Relaxed surfaces of Ti3Zn2N (P4132)

Miller indices refer to the conventional cell with roughly a = 6.8 Å. A slab's termination, or an adsorbate's site, needn't be the most stable one. Unless it was free, the lattice is the bulk crystal's, which may come from another functional.

A (110) slab (12 N, 36 Ti and 24 Zn atoms), relaxed in PBEsol with the first 29 atoms held:
72
Lattice="6.7592 0 0 0 9.5589 0 0 0 29.0384" pbc="T T F"
Ti 4.8 0.788 11.723
Ti 3.649 6.381 11.723
Zn 2.173 1.706 12.129
Zn 6.276 5.463 12.129
N 4.224 8.364 12.129
Zn 0.483 0 12.813
Zn 1.207 7.169 12.813
Ti 6.49 2.797 12.918
Ti 1.959 4.373 12.918
Ti 5.339 7.576 13.731
Ti 3.11 9.152 13.731
Zn 3.863 2.39 13.836
Zn 4.586 4.779 13.836
Zn 5.553 0.683 14.519
N 0.845 3.585 14.519
Zn 2.896 6.486 14.519
Ti 1.42 1.602 14.926
Ti 0.27 5.568 14.926
Ti 0.845 8.364 15.333
N 2.535 0 15.714
Ti 5.914 3.203 15.714
Ti 2.535 3.966 15.714
N 5.914 7.169 15.714
Ti 4.224 8.364 16.095
Ti 3.649 1.602 16.502
Ti 4.8 5.568 16.502
Zn 6.276 0.683 16.909
N 4.224 3.585 16.909
Zn 2.173 6.486 16.909
Zn 6.494 0.613 7.414
Zn 1.955 6.556 7.414
Zn 1.255 2.441 8.086
Zn 0.435 4.728 8.086
Ti 6.397 7.679 8.264
Ti 2.052 9.049 8.264
Ti 5.337 2.612 9.022
Ti 3.112 4.557 9.022
Zn 3.843 7.18 9.046
Zn 4.606 9.549 9.046
Zn 2.921 1.716 9.72
Zn 5.528 5.453 9.72
N 0.845 8.364 9.727
Ti 0.297 0.81 10.178
Ti 1.393 6.359 10.178
Ti 0.845 3.585 10.555
Ti 5.948 7.983 10.939
Ti 2.501 8.745 10.939
N 5.908 2.409 10.953
N 2.541 4.76 10.953
Ti 4.224 3.585 11.319
Zn 1.222 2.398 17.628
Zn 0.468 4.771 17.628
Ti 6.485 7.573 17.706
Ti 1.964 9.155 17.706
Ti 5.337 2.809 18.511
Ti 3.112 4.36 18.511
Zn 4.559 0.008 18.58
Zn 3.89 7.161 18.58
N 0.845 8.364 19.314
Zn 2.838 1.685 19.437
Zn 5.611 5.484 19.437
Ti 0.233 0.766 19.623
Ti 1.457 6.404 19.623
Ti 0.845 3.585 20.149
N 5.961 2.37 20.544
N 2.488 4.799 20.544
Ti 5.985 8.006 20.558
Ti 2.464 8.722 20.558
Ti 4.224 3.585 20.789
Ti 4.842 0.806 21.101
Ti 3.607 6.364 21.101
N 4.224 8.364 21.374

A (110) slab (12 N, 36 Ti and 24 Zn atoms), relaxed in PBEsol:
72
Lattice="6.7592 0 0 0 9.5589 0 0 0 28.2248" pbc="T T F"
Zn 3.851 2.319 7.493
Zn 4.598 4.85 7.493
Ti 5.36 7.396 7.484
Ti 3.089 9.332 7.484
Zn 5.615 0.552 8.052
Zn 2.834 6.617 8.052
N 0.845 3.585 8.514
Ti 1.341 1.624 8.63
Ti 0.349 5.545 8.63
Ti 0.845 8.364 8.935
Ti 5.786 3.189 9.18
Ti 2.663 3.98 9.18
N 2.53 0.014 9.361
N 5.919 7.155 9.361
Ti 4.224 8.364 9.718
Ti 3.611 1.619 10.165
Ti 4.838 5.55 10.165
Zn 6.258 0.705 10.517
N 4.224 3.585 10.521
Zn 2.191 6.464 10.517
Zn 1.207 2.392 11.248
Zn 0.483 4.777 11.248
Ti 6.504 7.564 11.301
Ti 1.945 9.164 11.301
Ti 5.346 2.801 12.104
Ti 3.103 4.368 12.104
Zn 3.862 7.171 12.227
Zn 4.587 9.557 12.227
Zn 2.91 1.705 12.93
Zn 5.539 5.464 12.93
N 0.845 8.364 12.925
Ti 0.27 0.787 13.336
Ti 1.42 6.382 13.336
Ti 0.845 3.585 13.728
N 5.914 2.398 14.112
N 2.535 4.771 14.112
Ti 5.914 7.987 14.112
Ti 2.535 8.741 14.112
Ti 4.224 3.585 14.497
Ti 4.8 0.787 14.888
Ti 3.649 6.382 14.888
Zn 2.159 1.705 15.294
Zn 6.29 5.464 15.294
N 4.224 8.364 15.3
Zn 1.207 7.171 15.998
Zn 0.483 9.557 15.998
Ti 6.483 2.801 16.121
Ti 1.966 4.368 16.121
Ti 5.324 7.564 16.923
Ti 3.125 9.164 16.923
Zn 3.863 2.392 16.977
Zn 4.586 4.777 16.977
Zn 5.571 0.705 17.708
N 0.845 3.585 17.704
Zn 2.878 6.464 17.708
Ti 1.459 1.619 18.059
Ti 0.231 5.55 18.059
Ti 0.845 8.364 18.507
N 2.54 0.014 18.864
N 5.909 7.155 18.864
Ti 6.042 3.189 19.045
Ti 2.407 3.98 19.045
Ti 4.224 8.364 19.29
Ti 3.728 1.624 19.595
Ti 4.721 5.545 19.595
N 4.224 3.585 19.711
Zn 6.214 0.552 20.173
Zn 2.235 6.617 20.173
Zn 1.218 2.319 20.732
Zn 0.472 4.85 20.732
Ti 6.469 7.396 20.741
Ti 1.98 9.332 20.741

A (111) slab (12 N, 36 Ti and 24 Zn atoms), relaxed in PBEsol with the first 24 atoms held:
72
Lattice="9.5589 0 0 4.7795 8.2783 0 0 0 25.743" pbc="T T F"
Ti 10.754 4.359 11.252
Ti 7.957 5.064 11.252
Ti 9.966 7.133 11.252
Zn 8.876 2.365 11.773
Zn 12.632 6.504 11.773
Zn 7.169 7.688 11.773
Zn 0 0 12.19
Ti 6.762 0.675 12.539
Ti 1.983 2.084 12.539
Ti 5.593 5.519 12.539
N 9.559 5.519 12.539
Zn 4.779 2.759 12.888
Zn 4.096 0.394 13.306
Zn 7.169 3.35 13.306
Zn 3.073 4.534 13.306
Ti 9.966 3.904 13.826
Ti 7.957 5.974 13.826
Ti 10.754 6.678 13.826
Ti 1.576 0 14.491
N 7.169 0 14.491
Ti 8.771 1.365 14.491
N 1.195 2.07 14.491
N 5.974 6.209 14.491
Ti 3.991 6.913 14.491
Ti 9.767 1.544 7.476
Ti 6.012 7.326 7.476
Ti 12.897 7.687 7.476
Zn 2.967 1.039 7.849
Zn 7.176 2.05 7.849
Zn 4.196 5.19 7.849
Zn 4.779 2.759 8.229
Ti 5.519 0.164 8.679
Ti 2.162 3.417 8.679
Ti 6.657 4.697 8.679
N 0 0 8.762
Zn 9.559 5.519 8.938
Zn 8.9 3.185 9.374
Zn 11.91 6.116 9.374
Zn 7.867 7.256 9.374
Ti 7.952 0.456 9.964
Ti 1.199 1.163 9.964
Ti 5.188 6.659 9.964
N 5.988 0.696 10.583
Ti 4.001 1.378 10.592
N 2.388 2.745 10.583
Ti 6.365 2.776 10.592
Ti 3.972 4.125 10.592
N 5.962 4.838 10.583
Ti 5.96 1.587 15.152
Ti 3.174 2.324 15.152
Ti 5.205 4.368 15.152
Zn 7.877 3.745 15.636
Zn 11.936 4.95 15.636
Zn 8.863 7.862 15.636
Zn 9.559 5.519 16.033
N 4.779 2.759 16.442
Ti 10.404 2.633 16.498
Ti 6.637 6.23 16.498
Ti 11.636 7.694 16.498
Zn 0 0 16.809
Zn 2.455 0.595 17.249
Zn 7.816 1.829 17.249
Zn 4.067 5.854 17.249
Ti 5.11 1.114 17.682
Ti 3.19 3.296 17.682
Ti 6.039 3.868 17.682
N 10.845 3.696 18.178
N 7.337 5.316 18.178
N 10.494 7.544 18.178
Ti 8.884 4.112 18.317
Ti 11.115 5.637 18.317
Ti 8.678 6.807 18.317

A (221) slab (20 N, 60 Ti and 40 Zn atoms), relaxed in PBEsol with the first 38 atoms held:
120
Lattice="9.5589 0 0 4.7795 14.3384 0 0 0 25.8447" pbc="T T F"
Ti 1.983 1.313 10.921
Zn 2.39 4.096 10.931
Ti 5.974 10.881 10.933
Zn 7.852 13.086 10.85
Ti 8.771 7.847 11.101
Ti 5.186 4.771 11.281
N 10.754 7.169 11.293
Zn 8.876 1.252 11.736
N 4.779 12.347 11.856
Ti 10.373 12.347 11.856
Zn 4.096 9.103 11.977
N 5.974 3.186 12.419
Ti 9.966 5.585 12.431
Ti 3.991 2.508 12.611
Zn 7.169 6.259 12.781
Ti 6.762 9.042 12.791
Ti 5.974 13.813 12.779
Zn 9.559 9.787 12.943
Zn 7.852 11.608 12.862
N 2.39 1.195 12.983
Ti 6.356 1.195 12.983
Ti 7.957 3.593 12.995
Zn 4.779 6.941 13.022
Ti 12.737 13.135 12.971
Zn 3.073 5.121 13.103
Ti 1.195 2.915 13.186
Ti 11.542 7.686 13.174
Zn 11.949 10.469 13.184
Ti 8.771 14.22 13.354
Ti 5.186 11.144 13.534
N 10.754 13.542 13.546
Zn 8.876 7.625 13.989
Ti 5.593 4.381 14.109
N 9.559 4.381 14.109
Zn 8.876 1.138 14.23
N 5.974 9.559 14.672
Ti 9.966 11.957 14.684
Ti 3.991 8.881 14.864
Ti 5.462 14.27 7.43
Zn 8.93 10.774 7.616
N 9.613 14.243 7.881
Ti 5 7.139 8.065
Ti 5.999 1.317 8.241
Ti 8.826 4.114 8.199
N 10.807 4.617 8.184
Zn 11.991 7.823 8.299
Zn 12.681 13.292 8.3
Ti 1.578 2.707 8.418
N 7.278 2.877 8.437
Ti 11.467 10.498 8.379
Zn 4.748 11.386 8.422
Ti 3.106 0.273 8.548
Zn 7.755 6.661 8.517
Zn 9.562 8.489 8.471
Ti 3.202 5.121 8.555
Zn 7.075 12.068 8.616
Ti 6.011 4.515 8.692
Ti 6.941 9.222 8.736
Ti 8.776 1.514 8.968
Ti 10.131 12.789 9.022
N 1.178 0.8 9.102
Ti 10.391 6.081 9.496
Zn 4.135 9.241 9.456
Zn 4.079 2.716 9.59
N 4.8 5.959 9.644
N 10.742 11.152 10.157
Ti 5.173 13.546 10.182
Ti 8.746 10.495 10.371
Ti 6.736 2.675 10.541
Ti 5.97 7.442 10.549
Zn 11.925 14.261 10.517
Zn 7.883 5.242 10.611
Zn 9.575 3.424 10.72
Ti 3.17 6.748 10.733
N 7.164 9.146 10.742
Ti 11.132 9.166 10.731
Ti 12.723 11.57 10.711
Zn 4.766 0.607 10.795
Ti 1.992 1.065 15.015
Ti 10.746 5.831 15.043
Zn 7.193 12.647 15.01
Zn 3.072 3.642 15.101
Zn 4.76 1.811 15.241
Ti 6.353 7.554 15.229
N 11.923 7.59 15.218
Ti 7.946 9.982 15.236
Zn 4.787 13.308 15.219
Ti 7.946 5.145 15.253
Zn 7.158 2.454 15.434
Ti 10.742 9.296 15.411
Zn 12.65 11.49 15.354
Ti 11.534 14.044 15.435
Ti 3.971 6.261 15.555
N 5.953 5.579 15.79
Ti 9.973 3.16 15.866
N 9.58 10.785 16.326
Zn 8.865 14.041 16.401
Zn 8.911 7.495 16.51
Ti 5.605 10.635 16.475
Ti 5.282 3.985 16.86
Ti 8.857 0.889 17.012
N 1.176 1.525 16.997
Ti 11.722 7.511 17.214
Ti 2.946 2.18 17.349
Zn 2.361 4.742 17.254
Ti 10.763 12.256 17.285
Zn 12.519 10.062 17.445
Ti 7.97 11.575 17.438
Ti 6.384 13.886 17.383
Zn 9.525 5.33 17.493
Zn 4.778 8.205 17.497
Ti 6.066 1.144 17.624
Ti 6.677 6.192 17.591
N 12.039 13.935 17.598
Zn 7.759 3.477 17.656
Zn 7.205 8.88 17.662
Ti 13.541 12.61 17.697
N 5.976 12.058 17.813
Ti 9.777 9.597 17.893
Zn 4.182 5.881 18.386

A (211) slab (16 N, 48 Ti and 32 Zn atoms), relaxed in PBEsol:
96
Lattice="9.5589 0 0 0 11.7073 0 0 0 25.7672" pbc="T T F"
Ti 7.72 10.097 7.535
Zn 8.665 1.107 7.701
Ti 6.537 2.809 7.693
Ti 1.199 11.114 7.864
N 5.908 10.23 8.033
Zn 9.538 3.524 8.159
Ti 5.147 8.14 8.186
Zn 7.833 7.566 8.407
Ti 4.086 10.823 8.458
Zn 2.433 8.725 8.643
N 2.527 0.481 8.689
Zn 2.443 4.084 8.7
Ti 0.785 6.545 8.834
Ti 6.324 0.466 8.908
Zn 7.897 5.165 9.045
N 4.928 6.41 8.978
Ti 3.958 1.778 9.123
Zn 0.028 9.089 9.31
Ti 5.275 4.488 9.353
N 5.934 2.476 9.478
Ti 1.219 1.745 9.777
Zn 8.851 11.403 9.757
Ti 6.711 9.582 9.946
Ti 3.173 6.345 9.983
Ti 7.972 2.447 10.091
Ti 1.967 10.882 10.403
Ti 5.95 7.068 10.578
Zn 4.078 9.073 10.582
Ti 0.45 4.386 10.731
N 1.227 6.366 10.76
Zn 4.778 11.433 10.985
Zn 3.119 3.617 11.064
Ti 8.785 6.997 11.065
N 0.031 2.433 11.433
Ti 5.596 2.475 11.489
Zn 7.191 4.753 11.468
Ti 1.595 8.297 11.511
Zn 7.18 0.143 11.552
N 7.219 8.318 11.563
Zn 3.081 1.272 11.867
Ti 8.793 9.595 11.954
Zn 4.796 5.145 12.093
Ti 0.413 0.508 12.157
N 1.209 10.245 12.229
Ti 2.031 5.666 12.55
Zn 4.101 7.522 12.532
Ti 5.994 9.57 12.728
Ti 7.961 2.439 12.839
Ti 3.181 10.244 12.929
Ti 1.215 3.113 13.039
Zn 8.88 5.161 13.236
Ti 6.81 7.017 13.217
N 5.988 2.438 13.538
Ti 5.193 0.467 13.61
Zn 0.016 7.538 13.674
Ti 4.014 3.088 13.813
Zn 7.86 11.411 13.9
Zn 2.4 0.832 14.215
N 2.44 4.364 14.205
Ti 6.374 4.386 14.256
Zn 2.411 7.93 14.299
Ti 0.816 10.208 14.278
N 4.81 10.25 14.334
Ti 4.006 5.686 14.702
Zn 7.898 9.066 14.703
Zn 9.558 1.249 14.782
N 6.006 6.317 15.007
Ti 5.229 8.297 15.036
Zn 8.857 3.61 15.185
Ti 1.171 5.615 15.189
Ti 6.746 1.801 15.364
Ti 3.192 10.236 15.676
Ti 1.931 3.101 15.821
Ti 7.953 6.338 15.785
Zn 4.072 1.28 16.01
Ti 5.998 10.938 15.99
N 1.155 10.207 16.29
Ti 0.496 8.195 16.414
Zn 4.808 3.594 16.458
Ti 8.737 10.905 16.644
Zn 3.117 7.518 16.722
N 0.149 6.273 16.789
Ti 1.545 0.51 16.859
Ti 5.564 6.138 16.933
N 7.306 0.495 17.078
Zn 7.212 3.958 17.124
Zn 7.222 8.599 17.067
Ti 8.865 1.86 17.309
Zn 3.053 5.117 17.36
Ti 0.367 4.543 17.581
Zn 4.758 9.158 17.608
N 1.128 2.452 17.734
Ti 5.978 1.569 17.903
Ti 1.758 9.874 18.074
Zn 3.885 11.576 18.066
Ti 2.94 2.585 18.232

A (210) slab (16 N, 48 Ti and 32 Zn atoms), relaxed in PBEsol:
96
Lattice="6.7592 0 0 0 15.114 0 0 0 26.5762" pbc="T T F"
Zn 4.574 13.094 7.452
Ti 4.008 6.819 7.635
Ti 1.392 9.568 7.565
N 2.721 8.136 7.693
Zn 2.097 4.761 7.823
N 0.853 11.49 7.907
Zn 0.561 2.739 7.971
Ti 5.375 0.431 8.19
Zn 2.833 14.623 8.494
Ti 5.796 11 8.567
Ti 0.347 13.389 8.634
Ti 3.155 2.327 8.789
Zn 6.169 8.231 8.823
Ti 2.611 11.728 8.782
Ti 6.464 5.484 9.02
Ti 3.606 9.274 9.093
Ti 1.899 6.996 9.28
Zn 3.898 4.797 9.572
Zn 5.575 2.899 9.721
Ti 0.879 0.876 9.872
N 4.226 11.018 9.926
N 5.965 14.723 9.888
Zn 1.151 9.596 10.198
Ti 4.852 12.965 10.171
Ti 1.427 3.643 10.418
Zn 4.568 7.039 10.352
Ti 4.239 0.625 10.614
N 0.869 5.692 10.62
N 2.557 1.872 10.663
Zn 2.188 13.69 10.791
Zn 0.487 11.879 10.939
Ti 5.354 9.738 11.17
Ti 0.249 7.417 11.638
Zn 2.88 8.413 11.581
Ti 5.941 4.919 11.66
Ti 3.095 11.218 11.659
Ti 3.679 3.171 11.882
Ti 2.509 5.65 11.877
Ti 6.514 14.503 11.881
Zn 6.3 2.144 12.004
Ti 1.978 0.871 12.395
Zn 3.872 13.826 12.64
Zn 5.543 11.993 12.766
N 4.227 4.916 12.881
N 5.897 8.688 12.908
Ti 0.826 9.941 12.922
Ti 4.788 6.917 13.135
Zn 1.221 3.56 13.19
Zn 4.601 0.974 13.386
Ti 1.408 12.731 13.441
Ti 4.206 9.707 13.655
N 2.518 10.96 13.668
N 0.848 14.732 13.695
Zn 2.163 7.655 13.81
Zn 0.492 5.822 13.937
Ti 5.358 3.663 14.181
Zn 2.921 2.39 14.573
Ti 0.299 1.363 14.694
Ti 3.135 5.145 14.695
Ti 5.889 13.998 14.699
Ti 6.475 8.43 14.917
Ti 3.629 12.232 14.938
Ti 2.562 14.729 14.916
Zn 6.259 11.235 14.996
Ti 1.975 9.911 15.406
Zn 3.867 7.77 15.637
Zn 5.567 5.958 15.785
N 5.937 2.662 15.913
Ti 0.86 3.91 15.962
N 4.248 13.957 15.956
Ti 4.807 0.891 16.158
Zn 1.189 12.61 16.224
Ti 1.472 6.683 16.405
Zn 4.53 10.052 16.378
Ti 4.258 3.659 16.704
N 2.585 4.925 16.688
N 0.846 8.63 16.65
Zn 2.195 1.635 16.855
Zn 0.518 14.851 17.004
Ti 5.278 12.652 17.297
Ti 0.226 10.374 17.484
Ti 3.085 14.164 17.557
Ti 6.535 2.207 17.787
Ti 5.99 7.92 17.794
Zn 2.79 11.418 17.753
Ti 3.727 6.259 17.942
Ti 2.417 8.648 18.009
Zn 6.212 5.026 18.082
Ti 1.995 4.103 18.387
Zn 3.941 1.796 18.605
N 4.233 8.158 18.669
Zn 5.476 14.887 18.753
N 6.101 11.512 18.883
Ti 0.628 12.83 18.941
Ti 4.772 10.08 19.012
Zn 1.195 6.554 19.124

A (310) slab (20 N, 60 Ti and 40 Zn atoms), relaxed in PBEsol:
120
Lattice="6.7592 0 0 0 21.3745 0 0 0 25.3872" pbc="T T F"
Zn 1.256 21.157 7.62
N 0.783 17.245 7.651
Ti 4.942 3.149 7.901
Ti 6.409 10.8 7.982
N 5.721 4.829 8.08
Ti 0.655 5.96 8.127
Zn 5.673 8.182 8.224
Zn 6.324 13.474 8.208
Ti 6.056 16.227 8.198
Zn 3.844 9.895 8.38
Ti 1.943 11.891 8.411
Ti 2.482 16.917 8.427
Ti 5.331 20.966 8.432
Zn 0.488 1.916 8.522
Zn 2.283 3.696 8.517
Ti 3.732 14.458 8.536
Ti 4.088 5.932 8.641
Zn 3.008 19.703 8.634
Ti 0.367 18.789 8.725
N 2.339 6.926 8.949
Ti 1.475 8.738 8.888
Ti 3.161 1.181 9.247
Zn 4.57 12.065 9.424
N 4.269 16.131 9.37
Zn 1.259 14.649 9.536
N 0.852 10.655 9.551
Ti 4.812 18 9.938
Ti 6.407 4.364 9.975
N 5.889 19.837 10.03
Ti 0.842 21.066 10.242
Zn 5.556 1.705 10.301
Zn 6.245 7.04 10.354
Ti 5.938 9.797 10.438
Zn 3.856 3.522 10.468
Ti 1.959 5.606 10.507
Ti 3.573 8.022 10.45
Ti 5.391 14.645 10.578
Zn 0.493 16.789 10.632
Ti 2.495 10.49 10.759
Ti 0.272 12.284 10.757
Zn 2.892 13.263 10.81
Zn 2.192 18.606 10.757
Ti 4.233 20.681 10.922
N 2.557 0.54 11.106
Ti 1.417 2.317 11.111
Ti 3.115 16.013 11.197
Zn 4.549 5.665 11.525
N 0.85 4.263 11.646
N 4.216 9.633 11.631
Zn 1.188 8.239 11.711
Ti 6.496 19.25 11.941
Ti 4.808 11.576 12.169
N 5.928 13.353 12.193
Ti 0.837 14.59 12.348
Zn 5.546 16.646 12.444
Zn 6.261 0.625 12.466
Ti 3.653 1.616 12.527
Ti 5.926 3.389 12.539
Zn 3.87 18.471 12.57
Ti 5.331 8.202 12.703
Ti 1.952 20.654 12.684
Ti 2.546 4.092 12.848
Zn 0.491 10.385 12.818
Ti 0.274 5.865 12.86
Zn 2.882 6.856 12.921
Zn 2.166 12.21 12.944
Ti 4.216 14.265 13.039
N 2.548 15.503 13.194
Ti 1.428 17.28 13.219
Ti 3.116 9.606 13.446
N 4.23 3.218 13.741
Zn 4.567 20.617 13.676
N 0.836 19.223 13.757
Zn 1.169 1.816 13.862
Ti 6.495 12.842 14.19
Ti 4.797 5.164 14.276
N 5.936 6.941 14.281
Ti 0.853 8.174 14.465
Zn 5.572 10.25 14.63
Zn 6.272 15.593 14.577
Ti 3.652 16.572 14.63
Ti 5.874 18.365 14.628
Zn 3.873 12.066 14.755
Ti 2.011 14.211 14.809
Ti 5.339 1.875 14.881
Zn 0.477 3.959 14.919
Ti 2.559 19.059 14.949
Ti 0.194 20.833 14.937
Zn 2.865 0.441 15.033
Zn 2.176 5.776 15.086
Ti 4.222 7.789 15.145
Ti 3.027 3.117 15.412
N 2.509 9.019 15.357
Ti 1.432 10.856 15.449
N 4.232 18.2 15.836
Zn 4.639 14.206 15.851
N 0.89 12.724 16.017
Zn 1.19 16.791 15.963
Ti 6.541 6.3 16.14
N 5.718 0.555 16.438
Ti 4.855 20.117 16.499
Ti 0.709 1.549 16.746
Ti 3.747 10.066 16.662
Zn 6.387 9.153 16.753
Zn 5.663 3.785 16.87
Zn 3.867 5.565 16.865
Ti 0.352 14.398 16.851
Ti 1.952 7.89 16.955
Ti 5.861 11.938 16.96
Ti 5.323 16.965 16.977
Zn 0.464 18.96 17.008
Ti 2.676 12.629 17.189
Zn 2.945 15.381 17.179
Zn 2.294 20.674 17.163
Ti 4.035 1.521 17.26
N 2.342 2.652 17.307
Ti 3.03 18.055 17.405
Ti 1.563 4.332 17.487
N 4.162 11.611 17.737
Zn 4.636 7.699 17.768

A (111) slab (24 N, 72 Ti and 48 Zn atoms), relaxed in PBEsol:
144
Lattice="9.5589 0 0 0 16.5566 0 0 0 26.4073" pbc="T T F"
Ti 5.466 12.394 7.417
Ti 3.241 13.915 7.416
Ti 5.672 15.088 7.424
N 3.5 11.973 7.558
N 7.01 13.602 7.566
N 3.856 15.824 7.563
Ti 4.469 1.115 8.074
Ti 6.219 3.349 8.143
Ti 3.557 3.723 8.145
Ti 9.328 9.495 8.135
Ti 1.593 11.589 8.068
Ti 8.306 12.149 8.059
Zn 6.575 10.062 8.444
Zn 7.132 0.658 8.454
Zn 5.368 5.852 8.513
Zn 0.719 14.139 8.487
Zn 1.751 1.783 8.557
Zn 2.343 8.91 8.556
Zn 4.78 8.286 8.888
Zn 9.549 16.55 8.909
Ti 3.954 10.922 9.229
Ti 7.707 14.518 9.243
Ti 2.711 15.954 9.23
Ti 8.784 2.571 9.341
Ti 2.904 6.316 9.337
Ti 7.376 7.65 9.337
N 9.553 11.058 9.341
N 4.785 2.735 9.395
Zn 9.541 5.514 9.597
Zn 4.792 13.797 9.713
Zn 1.688 3.805 10.048
Zn 7.196 4.918 10.034
Zn 0.628 7.843 10.039
Zn 6.468 12.003 10.091
Zn 2.412 13.228 10.111
Zn 5.497 16.148 10.099
Ti 3.593 1.578 10.619
Ti 6.378 2.29 10.617
Ti 4.366 4.371 10.64
Ti 8.364 9.883 10.607
Ti 1.613 10.618 10.611
Ti 9.147 12.656 10.585
N 2.371 -0.001 11.248
Ti 0.79 1.38 11.24
N 8.352 2.066 11.249
N 3.593 6.202 11.239
Ti 3.188 8.269 11.226
N 7.172 8.298 11.236
N 3.588 10.331 11.24
N 8.375 14.495 11.249
Ti 0.792 15.193 11.237
Ti 5.583 6.913 11.254
Ti 5.552 9.645 11.25
Ti 7.988 16.547 11.267
Ti 9.158 3.906 11.913
Ti 1.594 5.979 11.91
Ti 8.357 6.67 11.908
Ti 4.383 12.169 11.91
Ti 6.382 14.27 11.915
Ti 3.571 14.954 11.913
Zn 5.462 0.395 12.447
Zn 2.383 3.352 12.441
Zn 6.489 4.538 12.436
Zn 0.685 8.667 12.43
Zn 7.167 11.626 12.438
Zn 1.705 12.812 12.447
Zn 4.776 2.762 12.874
Zn 0 11.035 12.858
Ti 2.793 0.68 13.208
Ti 7.585 2.11 13.21
Ti 3.952 5.519 13.204
N 9.555 5.519 13.204
Ti 7.585 8.928 13.197
Ti 2.793 10.357 13.199
N 4.778 13.797 13.204
Ti 8.733 13.797 13.204
Zn 0 0.003 13.549
Zn 4.776 8.276 13.533
Zn 0.685 2.371 13.977
Zn 6.489 6.5 13.971
Zn 2.383 7.685 13.966
Zn 5.462 10.643 13.96
Zn 1.705 14.782 13.96
Zn 7.167 15.968 13.969
Ti 8.357 4.368 14.5
Ti 1.594 5.059 14.497
Ti 9.158 7.131 14.494
Ti 3.571 12.641 14.494
Ti 6.382 13.324 14.492
Ti 4.383 15.426 14.497
Ti 7.988 11.048 15.14
N 3.588 0.707 15.167
Ti 5.552 1.392 15.157
N 7.172 2.74 15.171
Ti 3.188 2.768 15.181
Ti 5.583 4.124 15.153
N 3.593 4.836 15.169
N 8.352 8.971 15.158
Ti 0.79 9.658 15.167
N 2.371 11.039 15.16
Ti 0.792 12.401 15.17
N 8.375 13.1 15.159
Ti 1.613 0.42 15.796
Ti 8.364 1.155 15.8
Ti 4.366 6.667 15.767
Ti 6.378 8.748 15.791
Ti 3.593 9.459 15.788
Ti 9.147 14.939 15.822
Zn 5.497 11.446 16.308
Zn 2.412 14.367 16.296
Zn 6.468 15.592 16.317
Zn 0.628 3.194 16.369
Zn 7.196 6.12 16.373
Zn 1.688 7.233 16.36
Zn 4.792 13.798 16.694
Zn 9.541 5.524 16.81
N 4.785 8.303 17.012
Ti 7.376 3.388 17.071
Ti 2.904 4.722 17.071
Ti 8.784 8.467 17.066
N 9.553 16.537 17.067
Ti 3.954 0.116 17.178
Ti 2.711 11.64 17.177
Ti 7.707 13.076 17.164
Zn 4.78 2.752 17.519
Zn 9.549 11.044 17.499
Zn 2.343 2.128 17.852
Zn 5.368 5.186 17.895
Zn 1.751 9.255 17.85
Zn 0.719 13.455 17.921
Zn 6.575 0.976 17.963
Zn 7.132 10.38 17.954
Ti 9.328 1.543 18.273
Ti 3.557 7.315 18.262
Ti 6.219 7.689 18.265
Ti 4.469 9.923 18.333
Ti 8.306 15.445 18.348
Ti 1.593 16.005 18.339
N 3.856 11.771 18.844
N 7.01 13.992 18.841
N 3.5 15.621 18.849
Ti 5.672 12.506 18.984
Ti 3.241 13.679 18.992
Ti 5.466 15.2 18.99
